Relaxed structures: P63/mmc Li3P(10-10) on P63/mmc SrCuAs(10-12)

3 cells of Li3P(10-10) on 2 of SrCuAs(10-12), with [1-210] along [1-210]; the film is strained by +0.5% and −0.5% in the plane and +0.0% along its normal. The learned potential PET-MAD placed the film on the substrate, for up to three pairs of terminations. DFT then relaxed up to 6 Å on each side of the interface, with the rest of the substrate held and the rest of the film rigid, and the same atoms of each slab alone.

The interface (32 As, 32 Cu, 126 Li, 42 P and 32 Sr atoms), relaxed in r2SCAN+rVV10:
264
Lattice="4.242 0 0 0 22.4894 0 0 0 60.48" pbc="T T F"
As 0 8.104 6.768
As 0 19.348 6.768
Cu 2.117 2.64 6.951
Sr 2.119 5.862 6.99
Cu 2.117 13.885 6.951
Sr 2.119 17.107 6.99
Sr 4.236 11.199 7.174
Sr 4.236 22.444 7.174
As 4.236 3.276 7.492
As 4.236 14.521 7.492
Cu 2.12 8.893 7.577
Cu 2.12 20.138 7.577
Cu 4.242 4.893 9.372
As 2.121 10.558 9.424
Cu 4.242 16.138 9.372
As 2.121 21.803 9.424
Sr 4.24 8.094 9.901
Sr 4.24 19.339 9.901
Sr 2.118 2.48 9.962
Sr 2.118 13.724 9.962
As 2.119 5.656 10.319
As 2.119 16.9 10.319
Cu 4.241 0.075 10.353
Cu 4.241 11.32 10.353
As 0 1.654 12.199
Cu 2.121 7.276 12.199
As 0 12.899 12.199
Cu 2.121 18.521 12.199
Sr 0 4.865 12.662
Sr 2.121 10.488 12.662
Sr 0 16.11 12.662
Sr 2.121 21.732 12.662
Cu 2.121 2.454 13.126
As 0 8.076 13.126
Cu 2.121 13.699 13.126
As 0 19.321 13.126
As 2.121 4.054 14.98
Cu 0 9.677 14.98
As 2.121 15.299 14.98
Cu 0 20.921 14.98
Sr 0 1.643 15.443
Sr 2.121 7.266 15.443
Sr 0 12.888 15.443
Sr 2.121 18.51 15.443
Cu 0 4.854 15.907
As 2.121 10.477 15.907
Cu 0 16.099 15.907
As 2.121 21.721 15.907
Cu 2.121 0.832 17.761
As 0 6.455 17.761
Cu 2.121 12.077 17.761
As 0 17.699 17.761
Sr 2.121 4.043 18.224
Sr 0 9.666 18.224
Sr 2.121 15.288 18.224
Sr 0 20.911 18.224
As 0 1.632 18.688
Cu 2.121 7.255 18.688
As 0 12.877 18.688
Cu 2.121 18.5 18.688
Cu 0 3.233 20.542
As 2.121 8.855 20.542
Cu 0 14.477 20.542
As 2.121 20.1 20.542
Sr 2.121 0.822 21.005
Sr 0 6.444 21.005
Sr 2.121 12.066 21.005
Sr 0 17.689 21.005
As 2.121 4.033 21.469
Cu 0 9.655 21.469
As 2.121 15.278 21.469
Cu 0 20.9 21.469
As 0.004 11.288 23.25
As 4.23 0.025 23.336
Cu 2.158 5.598 23.352
Cu 2.096 16.815 23.372
Sr 2.151 8.829 23.703
Sr 0.007 3.221 23.761
Sr 4.223 14.465 23.776
Sr 2.095 20.004 23.792
Cu 2.127 12.06 24.184
Cu 2.107 0.766 24.269
As 0.052 6.376 24.287
As 4.211 17.572 24.298
As 2.084 13.726 26.002
As 2.106 2.447 26.141
Cu 0.076 8.1 26.063
Cu 4.189 19.124 26.154
Sr 0.053 11.277 26.382
Sr 2.248 5.738 26.571
Sr 4.182 22.235 26.6
As 2.193 9.1 26.696
Sr 2.058 16.847 26.702
Cu 4.227 2.841 26.927
As 2.066 19.997 26.914
Cu 4.171 14.233 27.182
Li 2.014 13.754 28.502
Li 1.437 7.793 28.591
Li 1.971 1.566 28.673
Li 4.106 19.719 28.933
Li 3.39 9.433 29.094
P 4.106 14.707 29.447
Li 1.977 21.005 29.425
P 3.685 6.937 29.534
P 4.078 22.406 29.541
Li 3.877 4.514 29.564
Li 4.055 17.221 29.796
Li 4.042 12.193 29.875
Li 4.033 2.099 30.248
Li 1.936 15.912 30.483
Li 1.713 5.855 30.613
P 1.912 18.385 30.553
P 1.891 10.997 30.656
P 1.858 3.349 30.751
Li 1.904 0.618 30.976
Li 1.734 8.47 30.993
Li 1.893 13.472 30.991
Li 4.019 18.675 31.848
Li 4.001 10.746 31.933
Li 4.027 21.922 31.937
Li 3.979 3.705 32.044
Li 3.862 7.031 31.956
Li 4.035 14.898 31.95
Li 1.89 17.243 33.052
Li 1.891 19.766 33.114
Li 1.864 2.195 33.156
P 1.774 7.235 33.197
Li 1.883 12.197 33.201
P 1.903 14.705 33.178
Li 1.855 4.717 33.252
Li 1.872 9.738 33.312
P 1.893 22.217 33.274
Li 3.991 0.977 34.406
P 3.991 3.487 34.41
Li 3.99 5.998 34.408
Li 3.991 8.473 34.406
P 3.991 10.984 34.41
Li 3.99 13.494 34.408
Li 3.991 15.97 34.406
P 3.991 18.48 34.41
Li 3.99 20.991 34.408
Li 1.87 3.487 35.627
Li 1.87 7.235 35.624
Li 1.87 10.983 35.627
Li 1.87 14.732 35.624
Li 1.87 18.48 35.627
Li 1.87 22.228 35.624
Li 3.991 2.251 36.843
Li 3.991 4.723 36.844
P 3.991 7.236 36.84
Li 3.991 9.748 36.843
Li 3.991 12.219 36.844
P 3.991 14.732 36.84
Li 3.991 17.244 36.843
Li 3.991 19.716 36.844
P 3.991 22.228 36.84
Li 1.871 0.977 38.062
P 1.87 3.487 38.067
Li 1.869 5.998 38.064
Li 1.871 8.473 38.062
P 1.87 10.984 38.067
Li 1.869 13.494 38.064
Li 1.871 15.97 38.062
P 1.87 18.48 38.067
Li 1.869 20.991 38.064
Li 3.991 3.487 39.283
Li 3.991 7.235 39.28
Li 3.991 10.983 39.283
Li 3.991 14.732 39.28
Li 3.991 18.48 39.283
Li 3.991 22.228 39.28
Li 1.87 2.251 40.5
Li 1.87 4.723 40.501
P 1.87 7.236 40.496
Li 1.87 9.748 40.5
Li 1.87 12.219 40.501
P 1.87 14.732 40.496
Li 1.87 17.244 40.5
Li 1.87 19.716 40.501
P 1.87 22.228 40.496
Li 3.991 0.977 41.718
P 3.991 3.487 41.723
Li 3.99 5.998 41.72
Li 3.991 8.473 41.718
P 3.991 10.984 41.723
Li 3.99 13.494 41.72
Li 3.991 15.97 41.718
P 3.991 18.48 41.723
Li 3.99 20.991 41.72
Li 1.87 3.487 42.94
Li 1.87 7.235 42.936
Li 1.87 10.983 42.94
Li 1.87 14.732 42.936
Li 1.87 18.48 42.94
Li 1.87 22.228 42.936
Li 3.991 2.251 44.156
Li 3.991 4.723 44.157
P 3.991 7.236 44.153
Li 3.991 9.748 44.156
Li 3.991 12.219 44.157
P 3.991 14.732 44.153
Li 3.991 17.244 44.156
Li 3.991 19.716 44.157
P 3.991 22.228 44.153
Li 1.871 0.977 45.374
P 1.87 3.487 45.379
Li 1.869 5.998 45.376
Li 1.871 8.473 45.374
P 1.87 10.984 45.379
Li 1.869 13.494 45.376
Li 1.871 15.97 45.374
P 1.87 18.48 45.379
Li 1.869 20.991 45.376
Li 3.991 3.487 46.596
Li 3.991 7.235 46.592
Li 3.991 10.983 46.596
Li 3.991 14.732 46.592
Li 3.991 18.48 46.596
Li 3.991 22.228 46.592
Li 1.87 2.251 47.812
Li 1.87 4.723 47.813
P 1.87 7.236 47.809
Li 1.87 9.748 47.812
Li 1.87 12.219 47.813
P 1.87 14.732 47.809
Li 1.87 17.244 47.812
Li 1.87 19.716 47.813
P 1.87 22.228 47.809
Li 3.989 0.982 49.024
P 3.992 3.488 49.006
Li 3.989 5.993 49.023
Li 3.989 8.478 49.024
P 3.992 10.985 49.006
Li 3.989 13.49 49.023
Li 3.989 15.975 49.024
P 3.992 18.481 49.006
Li 3.989 20.986 49.023
Li 1.872 3.484 50.212
Li 1.872 10.981 50.212
Li 1.872 18.477 50.212
Li 1.871 7.232 50.252
Li 1.871 14.728 50.252
Li 1.871 22.224 50.252
Li 3.993 2.251 51.428
Li 3.989 4.724 51.43
Li 3.993 9.747 51.428
Li 3.989 12.22 51.43
Li 3.993 17.244 51.428
Li 3.989 19.716 51.43
P 3.993 7.235 51.557
P 3.993 14.732 51.557
P 3.993 22.228 51.557
Li 1.871 1.055 52.564
P 1.876 3.488 52.627
Li 1.868 5.92 52.561
Li 1.871 8.552 52.564
P 1.876 10.985 52.627
Li 1.868 13.416 52.561
Li 1.871 16.048 52.564
P 1.876 18.481 52.627
Li 1.868 20.913 52.561
Li 3.998 3.487 53.834
Li 3.998 10.984 53.834
Li 3.998 18.48 53.834

The strained slab of P63/mmc Li3P(10-10) alone (126 Li and 42 P atoms), relaxed in r2SCAN+rVV10:
168
Lattice="4.242 0 0 0 22.4894 0 0 0 40.32" pbc="T T F"
Li 1.866 7.241 7.437
Li 1.862 14.735 7.438
Li 1.868 22.228 7.435
P 3.986 7.241 8.64
P 3.983 14.736 8.642
P 3.988 22.231 8.64
Li 3.985 2.175 8.704
Li 3.982 4.809 8.701
Li 3.978 9.673 8.704
Li 3.976 12.305 8.703
Li 3.979 17.167 8.706
Li 3.982 19.8 8.702
P 1.863 3.493 9.71
P 1.862 10.989 9.709
P 1.863 18.485 9.713
Li 1.863 0.983 9.839
Li 1.861 6.003 9.84
Li 1.861 8.482 9.841
Li 1.858 13.497 9.839
Li 1.86 15.975 9.845
Li 1.862 20.993 9.844
Li 3.982 3.486 11.013
Li 3.985 10.983 11.016
Li 3.983 18.478 11.016
Li 3.982 7.239 11.059
Li 3.982 14.731 11.06
Li 3.982 22.233 11.059
Li 1.862 2.251 12.248
Li 1.865 4.738 12.248
Li 1.863 9.748 12.246
Li 1.861 12.233 12.247
Li 1.863 17.247 12.249
Li 1.859 19.724 12.246
P 1.861 7.243 12.262
P 1.861 14.739 12.264
P 1.862 22.232 12.263
Li 3.982 0.983 13.457
P 3.982 3.494 13.461
Li 3.981 6.004 13.459
Li 3.982 8.48 13.457
P 3.982 10.99 13.461
Li 3.981 13.5 13.459
Li 3.982 15.976 13.457
P 3.982 18.487 13.461
Li 3.981 20.997 13.459
Li 1.861 3.493 14.678
Li 1.861 7.242 14.675
Li 1.861 10.99 14.678
Li 1.861 14.738 14.675
Li 1.861 18.486 14.678
Li 1.861 22.235 14.675
Li 3.982 2.258 15.894
Li 3.982 4.729 15.895
P 3.982 7.242 15.891
Li 3.982 9.754 15.894
Li 3.982 12.226 15.895
P 3.982 14.738 15.891
Li 3.982 17.251 15.894
Li 3.982 19.722 15.895
P 3.982 22.235 15.891
Li 1.861 0.983 17.113
P 1.861 3.494 17.118
Li 1.86 6.004 17.115
Li 1.861 8.48 17.113
P 1.861 10.99 17.118
Li 1.86 13.5 17.115
Li 1.861 15.976 17.113
P 1.861 18.487 17.118
Li 1.86 20.997 17.115
Li 3.982 3.493 18.334
Li 3.982 7.242 18.331
Li 3.982 10.99 18.334
Li 3.982 14.738 18.331
Li 3.982 18.486 18.334
Li 3.982 22.235 18.331
P 1.861 7.242 19.547
P 1.861 14.738 19.547
P 1.861 22.235 19.547
Li 1.861 2.258 19.551
Li 1.861 4.729 19.552
Li 1.861 9.754 19.551
Li 1.861 12.226 19.552
Li 1.861 17.251 19.551
Li 1.861 19.722 19.552
Li 3.982 0.983 20.769
P 3.982 3.494 20.774
Li 3.981 6.004 20.771
Li 3.982 8.48 20.769
P 3.982 10.99 20.774
Li 3.981 13.5 20.771
Li 3.982 15.976 20.769
P 3.982 18.487 20.774
Li 3.981 20.997 20.771
Li 1.861 3.493 21.99
Li 1.861 7.242 21.987
Li 1.861 10.99 21.99
Li 1.861 14.738 21.987
Li 1.861 18.486 21.99
Li 1.861 22.235 21.987
Li 3.982 2.258 23.207
Li 3.982 4.729 23.208
P 3.982 7.242 23.204
Li 3.982 9.754 23.207
Li 3.982 12.226 23.208
P 3.982 14.738 23.204
Li 3.982 17.251 23.207
Li 3.982 19.722 23.208
P 3.982 22.235 23.204
Li 1.861 0.983 24.425
P 1.861 3.494 24.43
Li 1.86 6.004 24.427
Li 1.861 8.48 24.425
P 1.861 10.99 24.43
Li 1.86 13.5 24.427
Li 1.861 15.976 24.425
P 1.861 18.487 24.43
Li 1.86 20.997 24.427
Li 3.982 3.493 25.647
Li 3.982 7.242 25.643
Li 3.982 10.99 25.647
Li 3.982 14.738 25.643
Li 3.982 18.486 25.647
Li 3.982 22.235 25.643
Li 1.861 2.258 26.863
Li 1.861 4.729 26.864
P 1.861 7.242 26.86
Li 1.861 9.754 26.863
Li 1.861 12.226 26.864
P 1.861 14.738 26.86
Li 1.861 17.251 26.863
Li 1.861 19.722 26.864
P 1.861 22.235 26.86
Li 3.98 0.988 28.075
P 3.983 3.494 28.057
Li 3.98 5.999 28.074
Li 3.98 8.485 28.075
P 3.983 10.991 28.057
Li 3.98 13.496 28.074
Li 3.98 15.981 28.075
P 3.983 18.487 28.057
Li 3.98 20.992 28.074
Li 1.863 3.491 29.263
Li 1.861 7.238 29.303
Li 1.863 10.987 29.263
Li 1.861 14.734 29.303
Li 1.863 18.484 29.263
Li 1.861 22.231 29.303
Li 3.984 2.257 30.479
Li 3.98 4.73 30.481
Li 3.984 9.754 30.479
Li 3.98 12.226 30.481
Li 3.984 17.25 30.479
Li 3.98 19.723 30.481
P 3.984 7.242 30.608
P 3.984 14.738 30.608
P 3.984 22.235 30.608
Li 1.862 1.062 31.615
Li 1.859 5.926 31.612
Li 1.862 8.558 31.615
Li 1.859 13.423 31.612
Li 1.862 16.055 31.615
Li 1.859 20.919 31.612
P 1.867 3.494 31.678
P 1.867 10.991 31.678
P 1.867 18.487 31.678
Li 3.989 3.494 32.885
Li 3.989 10.99 32.885
Li 3.989 18.486 32.885
